Relaxed structures from a DFT study of interstitial C at the 1/2⟨110⟩ edge dislocation in Ni (Fm-3m)

They can include metastable forms and reference structures, such as a clean host or a free molecule. Learned potentials proposed many of the starting structures, and made any amorphous part.

The defect in the dipole's cell (CNi744, net moment 475.6 μB), relaxed in RPBE with the first 496 atoms held:
745
Lattice="39.1815 0 0 0.065 24.6281 2.177 0 0 8.7077" pbc="T T T"
Ni 5.108 1.244 0.644
Ni 7.734 1.296 0.631
Ni 10.379 1.299 0.629
Ni 13.014 1.258 0.639
Ni 28.683 6.847 0.636
Ni 23.668 6.92 0.636
Ni 26.174 6.865 0.636
Ni 31.193 6.863 0.636
Ni 33.701 6.915 0.635
Ni 21.172 7.009 0.636
Ni 36.202 7.001 0.634
Ni 18.698 7.128 0.649
Ni 38.684 7.111 0.64
Ni 33.866 0.796 0.716
Ni 36.464 0.9 0.699
Ni 39.068 1.021 0.682
Ni 2.495 1.144 0.663
Ni 15.633 1.165 0.658
Ni 1.95 7.242 0.672
Ni 16.267 7.271 0.694
Ni 4.35 7.377 0.751
Ni 13.881 7.39 0.792
Ni 6.726 7.414 0.866
Ni 9.112 7.386 0.933
Ni 11.504 7.396 0.901
Ni 17.029 3.124 1.344
Ni 3.725 3.226 1.322
Ni 14.4 3.247 1.309
Ni 6.372 3.305 1.284
Ni 9.052 3.316 1.261
Ni 11.738 3.307 1.273
Ni 32.53 2.794 1.404
Ni 35.106 2.874 1.392
Ni 37.691 2.981 1.375
Ni 1.107 3.103 1.352
Ni 24.971 8.947 1.364
Ni 27.45 8.913 1.356
Ni 29.931 8.911 1.356
Ni 32.411 8.943 1.363
Ni 22.498 9.021 1.375
Ni 34.887 9.013 1.372
Ni 20.04 9.131 1.393
Ni 37.35 9.117 1.386
Ni 0.614 9.246 1.412
Ni 17.6 9.268 1.424
Ni 34.765 15.207 1.408
Ni 3.046 9.382 1.454
Ni 15.171 9.404 1.471
Ni 5.475 9.473 1.51
Ni 12.743 9.474 1.529
Ni 37.196 15.342 1.452
Ni 0.458 15.472 1.48
Ni 2.919 15.581 1.495
Ni 15.308 15.595 1.495
Ni 5.393 15.655 1.505
Ni 7.874 15.692 1.512
Ni 10.355 15.694 1.513
Ni 12.835 15.663 1.506
Ni 7.901 9.487 1.557
Ni 10.321 9.48 1.565
Ni 7.706 5.32 1.839
Ni 10.4 5.315 1.826
Ni 4.979 5.29 1.928
Ni 13.115 5.297 1.888
Ni 18.449 5.08 2.047
Ni 2.304 5.186 2.016
Ni 15.824 5.208 1.991
Ni 31.219 4.811 2.102
Ni 33.765 4.868 2.095
Ni 36.318 4.956 2.081
Ni 38.884 5.065 2.058
Ni 28.695 10.974 2.074
Ni 31.156 10.986 2.083
Ni 33.618 11.035 2.101
Ni 36.073 11.129 2.122
Ni 38.519 11.255 2.146
Ni 6.521 23.87 2.143
Ni 9.123 23.899 2.14
Ni 11.729 23.88 2.143
Ni 18.88 11.273 2.152
Ni 1.777 11.389 2.175
Ni 16.441 11.41 2.183
Ni 4.22 11.498 2.208
Ni 13.998 11.509 2.219
Ni 6.668 11.551 2.242
Ni 35.863 17.345 2.189
Ni 38.304 17.478 2.225
Ni 1.602 17.592 2.234
Ni 4.101 17.68 2.233
Ni 6.608 17.737 2.232
Ni 11.627 17.743 2.233
Ni 14.134 17.693 2.233
Ni 9.118 17.758 2.233
Ni 35.293 23.446 2.207
Ni 37.903 23.568 2.189
Ni 1.325 23.69 2.171
Ni 3.924 23.797 2.155
Ni 14.329 23.814 2.152
Ni 9.111 11.559 2.261
Ni 11.552 11.55 2.251
Ni 1.19 1.083 2.85
Ni 3.801 1.199 2.83
Ni 14.324 1.217 2.825
Ni 6.419 1.277 2.813
Ni 9.055 1.302 2.806
Ni 11.7 1.285 2.81
Ni 29.938 6.85 2.813
Ni 24.92 6.888 2.813
Ni 27.428 6.852 2.813
Ni 32.447 6.885 2.813
Ni 22.418 6.961 2.812
Ni 34.953 6.954 2.812
Ni 19.931 7.065 2.817
Ni 37.446 7.053 2.812
Ni 0.732 7.174 2.829
Ni 17.476 7.196 2.843
Ni 32.365 13.067 2.815
Ni 34.812 13.142 2.85
Ni 35.164 0.845 2.885
Ni 37.765 0.959 2.868
Ni 3.156 7.313 2.882
Ni 15.07 7.342 2.914
Ni 37.253 13.266 2.881
Ni 0.512 13.399 2.909
Ni 2.961 13.516 2.931
Ni 15.26 13.531 2.935
Ni 5.305 19.762 2.947
Ni 7.85 19.805 2.942
Ni 10.393 19.809 2.942
Ni 12.938 19.773 2.947
Ni 5.539 7.412 2.986
Ni 12.693 7.405 3.028
Ni 5.42 13.593 2.951
Ni 7.882 13.627 2.967
Ni 10.342 13.628 2.97
Ni 12.802 13.6 2.956
Ni 36.792 19.465 3.01
Ni 0.195 19.583 2.977
Ni 2.755 19.685 2.958
Ni 7.917 7.398 3.088
Ni 10.31 7.385 3.107
Ni 7.709 3.316 3.446
Ni 10.396 3.313 3.439
Ni 38.988 3.041 3.541
Ni 2.413 3.166 3.515
Ni 15.718 3.189 3.505
Ni 5.044 3.275 3.48
Ni 13.074 3.287 3.467
Ni 26.21 8.926 3.536
Ni 28.69 8.908 3.532
Ni 31.171 8.923 3.536
Ni 23.733 8.979 3.546
Ni 33.65 8.973 3.544
Ni 33.817 2.83 3.576
Ni 36.397 2.925 3.561
Ni 21.267 9.072 3.56
Ni 36.121 9.061 3.555
Ni 18.818 9.197 3.583
Ni 38.576 9.179 3.574
Ni 1.832 9.315 3.608
Ni 16.385 9.34 3.623
Ni 33.551 15.156 3.557
Ni 35.98 15.273 3.609
Ni 38.416 15.409 3.645
Ni 3.975 21.765 3.647
Ni 6.55 21.832 3.638
Ni 11.697 21.841 3.638
Ni 14.274 21.78 3.647
Ni 9.123 21.859 3.636
Ni 4.26 9.437 3.658
Ni 13.957 9.45 3.677
Ni 6.689 9.487 3.714
Ni 9.111 9.482 3.743
Ni 11.531 9.481 3.729
Ni 1.686 15.53 3.666
Ni 4.155 15.623 3.677
Ni 14.072 15.634 3.678
Ni 6.633 15.678 3.686
Ni 9.115 15.697 3.69
Ni 11.595 15.683 3.687
Ni 35.373 21.423 3.711
Ni 37.983 21.548 3.684
Ni 1.394 21.666 3.663
Ni 9.055 5.318 4.001
Ni 11.751 5.312 4.023
Ni 6.346 5.315 4.052
Ni 14.48 5.262 4.12
Ni 19.742 5.019 4.241
Ni 37.598 5.008 4.248
Ni 0.997 5.125 4.218
Ni 17.145 5.144 4.201
Ni 3.63 5.245 4.156
Ni 29.947 4.797 4.28
Ni 32.491 4.835 4.277
Ni 35.04 4.909 4.266
Ni 29.926 10.977 4.254
Ni 32.387 11.005 4.269
Ni 34.847 11.077 4.288
Ni 20.1 11.204 4.315
Ni 37.297 11.19 4.31
Ni 0.557 11.322 4.337
Ni 17.661 11.343 4.344
Ni 34.66 17.274 4.329
Ni 2.625 23.747 4.339
Ni 5.222 23.839 4.325
Ni 7.821 23.89 4.318
Ni 10.426 23.895 4.318
Ni 13.029 23.852 4.323
Ni 2.998 11.449 4.368
Ni 5.444 11.532 4.402
Ni 12.774 11.536 4.413
Ni 15.22 11.467 4.377
Ni 7.89 11.559 4.431
Ni 10.331 11.557 4.436
Ni 37.078 17.414 4.389
Ni 0.359 17.538 4.409
Ni 2.849 17.64 4.411
Ni 5.354 17.713 4.409
Ni 12.881 17.723 4.41
Ni 7.863 17.752 4.409
Ni 10.373 17.755 4.41
Ni 36.598 23.506 4.375
Ni 39.206 23.63 4.357
Ni 39.068 1.021 5.036
Ni 2.495 1.144 5.017
Ni 5.109 1.244 4.998
Ni 15.633 1.165 5.012
Ni 7.734 1.296 4.985
Ni 10.379 1.299 4.983
Ni 13.014 1.258 4.993
Ni 28.683 6.847 4.99
Ni 23.668 6.92 4.989
Ni 26.174 6.865 4.99
Ni 31.193 6.863 4.99
Ni 33.701 6.915 4.989
Ni 21.172 7.009 4.99
Ni 36.202 7.001 4.988
Ni 18.698 7.128 5.003
Ni 38.684 7.111 4.994
Ni 1.95 7.242 5.026
Ni 16.267 7.271 5.048
Ni 33.589 13.097 5.01
Ni 36.033 13.2 5.043
Ni 33.866 0.796 5.069
Ni 36.464 0.9 5.053
Ni 4.35 7.376 5.105
Ni 13.881 7.39 5.146
Ni 38.473 13.333 5.073
Ni 1.735 13.461 5.097
Ni 16.486 13.479 5.1
Ni 4.189 13.56 5.118
Ni 6.651 13.615 5.137
Ni 9.112 13.63 5.148
Ni 11.572 13.618 5.142
Ni 14.032 13.571 5.123
Ni 1.477 19.636 5.143
Ni 4.031 19.727 5.128
Ni 14.212 19.741 5.128
Ni 6.578 19.788 5.12
Ni 9.122 19.812 5.119
Ni 11.665 19.796 5.121
Ni 6.726 7.414 5.22
Ni 35.48 19.403 5.214
Ni 38.089 19.525 5.168
Ni 9.112 7.386 5.287
Ni 11.504 7.395 5.255
Ni 6.372 3.305 5.638
Ni 9.051 3.316 5.615
Ni 11.738 3.307 5.626
Ni 35.106 2.874 5.746
Ni 37.691 2.981 5.728
Ni 1.107 3.103 5.706
Ni 17.029 3.124 5.698
Ni 3.725 3.226 5.675
Ni 14.4 3.247 5.663
Ni 24.971 8.947 5.717
Ni 27.45 8.913 5.71
Ni 29.931 8.911 5.71
Ni 32.411 8.943 5.716
Ni 22.498 9.021 5.729
Ni 34.887 9.013 5.726
Ni 20.04 9.131 5.746
Ni 37.35 9.117 5.739
Ni 32.53 2.794 5.758
Ni 0.614 9.246 5.765
Ni 17.6 9.268 5.778
Ni 3.046 9.382 5.808
Ni 15.171 9.404 5.825
Ni 34.765 15.207 5.761
Ni 37.196 15.342 5.806
Ni 0.458 15.472 5.834
Ni 2.919 15.581 5.849
Ni 15.308 15.595 5.849
Ni 0.1 21.609 5.85
Ni 2.686 21.719 5.832
Ni 5.263 21.803 5.819
Ni 12.985 21.815 5.818
Ni 7.837 21.851 5.813
Ni 10.41 21.855 5.814
Ni 5.475 9.473 5.864
Ni 7.901 9.487 5.911
Ni 10.321 9.48 5.919
Ni 12.743 9.474 5.883
Ni 5.393 15.655 5.858
Ni 7.874 15.692 5.866
Ni 10.355 15.694 5.867
Ni 12.835 15.663 5.86
Ni 36.681 21.485 5.874
Ni 7.706 5.32 6.193
Ni 10.4 5.315 6.18
Ni 13.115 5.297 6.241
Ni 15.824 5.208 6.345
Ni 4.98 5.29 6.282
Ni 33.765 4.868 6.449
Ni 36.318 4.956 6.435
Ni 18.449 5.08 6.401
Ni 38.884 5.065 6.412
Ni 2.304 5.186 6.37
Ni 28.695 10.974 6.428
Ni 31.156 10.986 6.437
Ni 31.219 4.811 6.456
Ni 33.618 11.035 6.455
Ni 36.073 11.129 6.476
Ni 18.88 11.273 6.506
Ni 38.519 11.255 6.5
Ni 1.777 11.389 6.529
Ni 16.441 11.41 6.537
Ni 35.863 17.345 6.543
Ni 37.903 23.568 6.542
Ni 1.325 23.69 6.525
Ni 3.924 23.797 6.508
Ni 14.329 23.814 6.506
Ni 6.521 23.87 6.497
Ni 9.123 23.899 6.494
Ni 11.729 23.88 6.496
Ni 4.22 11.498 6.562
Ni 13.998 11.509 6.572
Ni 6.668 11.551 6.596
Ni 9.111 11.559 6.614
Ni 11.552 11.55 6.605
Ni 38.304 17.478 6.579
Ni 1.602 17.592 6.588
Ni 4.101 17.68 6.587
Ni 6.608 17.737 6.586
Ni 11.627 17.743 6.587
Ni 14.134 17.693 6.587
Ni 9.118 17.758 6.587
Ni 35.293 23.446 6.561
Ni 35.164 0.845 7.239
Ni 37.765 0.959 7.222
Ni 1.19 1.083 7.204
Ni 3.801 1.199 7.184
Ni 14.324 1.217 7.179
Ni 6.419 1.277 7.167
Ni 9.056 1.302 7.16
Ni 11.699 1.285 7.164
Ni 29.938 6.85 7.167
Ni 24.92 6.888 7.167
Ni 27.428 6.852 7.167
Ni 32.447 6.885 7.167
Ni 22.418 6.961 7.166
Ni 34.953 6.954 7.166
Ni 19.931 7.065 7.171
Ni 37.446 7.053 7.167
Ni 0.732 7.174 7.183
Ni 17.476 7.196 7.197
Ni 3.156 7.313 7.236
Ni 32.365 13.067 7.169
Ni 34.812 13.142 7.204
Ni 37.253 13.266 7.235
Ni 15.07 7.342 7.268
Ni 5.539 7.412 7.34
Ni 0.512 13.399 7.263
Ni 2.961 13.516 7.285
Ni 15.26 13.531 7.289
Ni 5.42 13.593 7.305
Ni 7.882 13.627 7.321
Ni 10.342 13.628 7.324
Ni 12.802 13.6 7.31
Ni 0.195 19.583 7.331
Ni 2.755 19.685 7.312
Ni 5.305 19.762 7.3
Ni 7.85 19.805 7.296
Ni 10.393 19.809 7.296
Ni 12.938 19.773 7.301
Ni 7.917 7.398 7.442
Ni 12.694 7.405 7.382
Ni 36.792 19.465 7.364
Ni 10.31 7.385 7.461
Ni 5.044 3.275 7.834
Ni 7.709 3.316 7.8
Ni 10.396 3.314 7.793
Ni 13.074 3.287 7.821
Ni 33.817 2.83 7.93
Ni 36.397 2.925 7.915
Ni 38.988 3.041 7.895
Ni 2.413 3.167 7.869
Ni 15.718 3.19 7.859
Ni 26.21 8.926 7.89
Ni 28.69 8.908 7.886
Ni 31.171 8.923 7.89
Ni 23.733 8.979 7.9
Ni 33.65 8.973 7.898
Ni 21.267 9.072 7.914
Ni 36.121 9.061 7.909
Ni 18.818 9.197 7.937
Ni 38.576 9.179 7.928
Ni 33.551 15.156 7.911
Ni 1.832 9.315 7.962
Ni 16.385 9.34 7.977
Ni 4.26 9.437 8.012
Ni 13.957 9.45 8.031
Ni 35.98 15.273 7.963
Ni 38.416 15.409 7.999
Ni 1.686 15.53 8.02
Ni 4.155 15.623 8.031
Ni 14.072 15.634 8.032
Ni 6.633 15.678 8.04
Ni 9.115 15.697 8.045
Ni 11.595 15.683 8.042
Ni 37.984 21.548 8.038
Ni 1.394 21.666 8.017
Ni 3.975 21.765 8.001
Ni 6.55 21.832 7.992
Ni 11.697 21.841 7.992
Ni 14.274 21.78 8.001
Ni 9.123 21.859 7.99
Ni 6.689 9.487 8.068
Ni 9.111 9.482 8.098
Ni 11.531 9.481 8.083
Ni 35.373 21.423 8.065
Ni 6.346 5.315 8.406
Ni 9.054 5.318 8.355
Ni 11.751 5.312 8.377
Ni 3.63 5.245 8.51
Ni 14.48 5.262 8.474
Ni 29.947 4.797 8.635
Ni 32.491 4.835 8.631
Ni 35.04 4.909 8.62
Ni 19.742 5.019 8.595
Ni 37.598 5.008 8.602
Ni 0.997 5.125 8.572
Ni 17.145 5.144 8.556
Ni 29.926 10.976 8.608
Ni 32.387 11.005 8.623
Ni 34.847 11.077 8.642
Ni 20.1 11.204 8.669
Ni 37.297 11.19 8.664
Ni 0.557 11.322 8.691
Ni 17.661 11.343 8.698
Ni 2.998 11.449 8.722
Ni 15.22 11.467 8.731
Ni 34.66 17.274 8.683
Ni 37.078 17.414 8.743
Ni 36.598 23.506 8.729
Ni 39.206 23.63 8.711
Ni 2.625 23.747 8.694
Ni 5.222 23.839 8.679
Ni 7.821 23.89 8.672
Ni 10.426 23.895 8.672
Ni 13.029 23.852 8.677
Ni 5.444 11.532 8.757
Ni 12.774 11.536 8.767
Ni 7.89 11.559 8.785
Ni 10.331 11.557 8.79
Ni 0.359 17.538 8.763
Ni 2.85 17.64 8.765
Ni 5.354 17.713 8.763
Ni 12.881 17.723 8.764
Ni 7.863 17.752 8.763
Ni 10.373 17.755 8.764
Ni 33.589 13.097 9.364
Ni 36.033 13.2 9.397
Ni 38.473 13.333 9.427
Ni 1.735 13.461 9.452
Ni 16.486 13.479 9.454
Ni 4.189 13.56 9.472
Ni 6.651 13.615 9.491
Ni 9.112 13.63 9.502
Ni 11.572 13.618 9.496
Ni 14.032 13.571 9.477
Ni 38.089 19.525 9.522
Ni 1.477 19.636 9.497
Ni 4.031 19.727 9.482
Ni 14.212 19.741 9.482
Ni 6.578 19.788 9.475
Ni 9.121 19.812 9.473
Ni 11.665 19.796 9.475
Ni 35.48 19.403 9.569
Ni 36.681 21.485 10.228
Ni 0.1 21.609 10.204
Ni 2.686 21.719 10.186
Ni 5.263 21.803 10.173
Ni 12.985 21.815 10.173
Ni 7.837 21.851 10.168
Ni 10.41 21.855 10.168
Ni 26.067 0.739 0.722
Ni 28.669 0.709 0.725
Ni 31.271 0.731 0.726
Ni 23.455 0.812 0.709
Ni 20.853 0.916 0.694
Ni 18.245 1.042 0.678
Ni 25.073 15.111 1.35
Ni 24.808 2.801 1.399
Ni 27.384 2.756 1.407
Ni 29.956 2.752 1.408
Ni 22.226 2.886 1.387
Ni 19.636 2.997 1.369
Ni 32.337 15.125 1.351
Ni 22.639 15.204 1.407
Ni 20.212 15.356 1.452
Ni 17.769 15.488 1.479
Ni 28.709 17.21 1.939
Ni 26.323 17.187 1.979
Ni 31.094 17.188 1.994
Ni 26.131 4.815 2.1
Ni 28.675 4.794 2.103
Ni 23.583 4.874 2.091
Ni 21.026 4.966 2.076
Ni 23.774 11.038 2.105
Ni 26.235 10.987 2.084
Ni 21.321 11.139 2.126
Ni 23.944 17.167 2.106
Ni 33.468 17.216 2.104
Ni 21.553 17.358 2.189
Ni 19.108 17.493 2.222
Ni 16.63 17.606 2.231
Ni 27.416 23.311 2.238
Ni 30.061 23.311 2.239
Ni 24.777 23.396 2.222
Ni 32.683 23.354 2.228
Ni 22.143 23.464 2.204
Ni 19.529 23.589 2.187
Ni 16.926 23.712 2.169
C 24.688 20.3 2.357
Ni 16.938 1.106 2.846
Ni 27.478 13.046 2.79
Ni 29.92 13.043 2.789
Ni 25.035 13.065 2.818
Ni 27.372 0.721 2.904
Ni 29.975 0.717 2.906
Ni 24.76 0.763 2.888
Ni 32.57 0.759 2.899
Ni 22.152 0.862 2.881
Ni 19.547 0.98 2.865
Ni 22.588 13.145 2.853
Ni 20.149 13.28 2.884
Ni 17.709 13.417 2.911
Ni 20.604 19.48 2.999
Ni 18.033 19.599 2.972
Ni 15.483 19.701 2.956
Ni 23.225 19.328 3.077
Ni 34.153 19.347 3.076
Ni 26.046 19.28 3.195
Ni 28.753 19.282 3.223
Ni 31.445 19.286 3.177
Ni 18.334 3.061 3.535
Ni 26.282 15.121 3.502
Ni 28.702 15.118 3.479
Ni 31.123 15.114 3.503
Ni 28.671 2.749 3.586
Ni 23.519 2.836 3.571
Ni 26.095 2.77 3.58
Ni 31.244 2.769 3.584
Ni 20.932 2.938 3.556
Ni 23.854 15.15 3.563
Ni 21.427 15.281 3.609
Ni 18.992 15.425 3.644
Ni 16.54 15.545 3.665
Ni 32.747 21.323 3.748
Ni 22.005 21.45 3.725
Ni 19.429 21.569 3.683
Ni 16.848 21.686 3.663
Ni 27.45 21.304 3.802
Ni 30.091 21.29 3.779
Ni 24.72 21.39 3.853
Ni 27.511 17.216 4.125
Ni 29.903 17.204 4.13
Ni 25.127 17.194 4.222
Ni 32.28 17.187 4.225
Ni 24.858 4.839 4.273
Ni 27.403 4.799 4.279
Ni 22.306 4.915 4.261
Ni 25.004 11.008 4.271
Ni 27.465 10.977 4.254
Ni 22.547 11.084 4.292
Ni 22.749 17.266 4.337
Ni 15.626 23.767 4.337
Ni 20.334 17.429 4.386
Ni 17.871 17.552 4.405
Ni 15.383 17.653 4.409
Ni 26.121 23.344 4.41
Ni 28.75 23.314 4.42
Ni 31.376 23.326 4.413
Ni 23.435 23.419 4.387
Ni 33.989 23.395 4.395
Ni 20.827 23.53 4.374
Ni 18.224 23.653 4.356
Ni 20.854 0.914 5.049
Ni 18.245 1.042 5.033
Ni 28.699 13.043 4.962
Ni 31.142 13.05 4.976
Ni 23.81 13.098 5.013
Ni 26.257 13.053 4.977
Ni 21.368 13.21 5.045
Ni 26.059 0.727 5.07
Ni 28.67 0.709 5.082
Ni 31.272 0.732 5.081
Ni 23.461 0.8 5.06
Ni 18.93 13.35 5.075
Ni 16.758 19.653 5.14
Ni 21.918 19.412 5.202
Ni 19.318 19.541 5.159
Ni 32.803 19.306 5.305
Ni 24.679 19.302 5.387
Ni 27.405 19.286 5.402
Ni 30.092 19.281 5.384
Ni 22.228 2.881 5.74
Ni 19.636 2.996 5.723
Ni 25.069 15.128 5.706
Ni 27.494 15.118 5.661
Ni 29.913 15.115 5.662
Ni 32.337 15.125 5.705
Ni 24.807 2.797 5.752
Ni 27.381 2.751 5.759
Ni 29.957 2.753 5.763
Ni 22.639 15.209 5.766
Ni 20.211 15.356 5.806
Ni 17.768 15.488 5.833
Ni 18.14 21.629 5.849
Ni 15.559 21.737 5.831
Ni 31.421 21.297 5.943
Ni 23.341 21.367 5.905
Ni 34.063 21.366 5.905
Ni 20.731 21.503 5.874
Ni 26.088 21.299 5.96
Ni 28.756 21.29 5.966
Ni 26.318 17.2 6.335
Ni 28.708 17.212 6.289
Ni 31.093 17.189 6.347
Ni 23.583 4.873 6.445
Ni 21.027 4.964 6.429
Ni 26.234 10.987 6.437
Ni 26.131 4.813 6.453
Ni 28.675 4.793 6.457
Ni 23.774 11.038 6.458
Ni 21.321 11.139 6.48
Ni 23.939 17.213 6.46
Ni 33.468 17.216 6.458
Ni 21.547 17.355 6.544
Ni 19.528 23.589 6.543
Ni 16.925 23.712 6.523
Ni 19.105 17.492 6.575
Ni 16.629 17.606 6.585
Ni 24.77 23.347 6.552
Ni 27.423 23.313 6.593
Ni 30.063 23.311 6.596
Ni 32.683 23.353 6.582
Ni 22.142 23.461 6.557
Ni 27.481 13.04 7.141
Ni 29.921 13.042 7.142
Ni 24.761 0.763 7.243
Ni 22.16 0.854 7.231
Ni 19.551 0.977 7.217
Ni 16.939 1.105 7.2
Ni 22.587 13.146 7.207
Ni 25.034 13.065 7.17
Ni 20.149 13.28 7.238
Ni 27.361 0.709 7.252
Ni 29.97 0.713 7.258
Ni 32.57 0.759 7.253
Ni 17.709 13.417 7.265
Ni 20.599 19.479 7.347
Ni 18.033 19.599 7.325
Ni 15.482 19.701 7.309
Ni 34.154 19.347 7.43
Ni 23.211 19.351 7.397
Ni 31.444 19.285 7.53
Ni 26.058 19.282 7.561
Ni 28.755 19.282 7.57
Ni 28.706 15.115 7.832
Ni 28.668 2.745 7.938
Ni 23.518 2.837 7.924
Ni 26.096 2.771 7.934
Ni 31.243 2.768 7.938
Ni 20.934 2.936 7.908
Ni 18.335 3.06 7.888
Ni 23.854 15.149 7.912
Ni 26.29 15.1 7.85
Ni 31.124 15.114 7.857
Ni 21.428 15.285 7.964
Ni 18.992 15.425 7.998
Ni 16.54 15.545 8.019
Ni 24.692 21.32 8.035
Ni 19.435 21.568 8.037
Ni 16.849 21.686 8.016
Ni 27.412 21.286 8.129
Ni 30.088 21.29 8.135
Ni 32.746 21.322 8.101
Ni 22.039 21.437 8.059
Ni 27.514 17.204 8.473
Ni 29.904 17.203 8.485
Ni 24.858 4.84 8.627
Ni 27.404 4.799 8.632
Ni 22.306 4.916 8.615
Ni 25.004 11.006 8.624
Ni 27.466 10.975 8.608
Ni 22.546 11.083 8.646
Ni 25.146 17.144 8.56
Ni 32.28 17.187 8.578
Ni 22.762 17.286 8.688
Ni 20.334 17.426 8.74
Ni 26.08 23.318 8.747
Ni 23.465 23.399 8.734
Ni 33.989 23.395 8.749
Ni 20.839 23.522 8.727
Ni 18.227 23.651 8.709
Ni 15.627 23.767 8.691
Ni 17.871 17.552 8.759
Ni 15.383 17.653 8.763
Ni 28.735 23.303 8.772
Ni 31.374 23.325 8.767
Ni 26.259 13.045 9.33
Ni 28.7 13.041 9.315
Ni 31.142 13.049 9.33
Ni 23.81 13.094 9.366
Ni 21.367 13.209 9.399
Ni 18.93 13.35 9.429
Ni 24.546 19.243 9.546
Ni 21.859 19.403 9.53
Ni 19.309 19.541 9.513
Ni 16.756 19.653 9.493
Ni 27.458 19.269 9.736
Ni 30.097 19.282 9.739
Ni 32.803 19.306 9.657
Ni 27.496 15.113 10.014
Ni 29.914 15.114 10.016
Ni 23.344 21.39 10.244
Ni 20.73 21.503 10.226
Ni 18.138 21.629 10.202
Ni 15.559 21.737 10.184
Ni 26.083 21.303 10.267
Ni 28.754 21.29 10.317
Ni 31.423 21.298 10.297
Ni 34.063 21.366 10.259
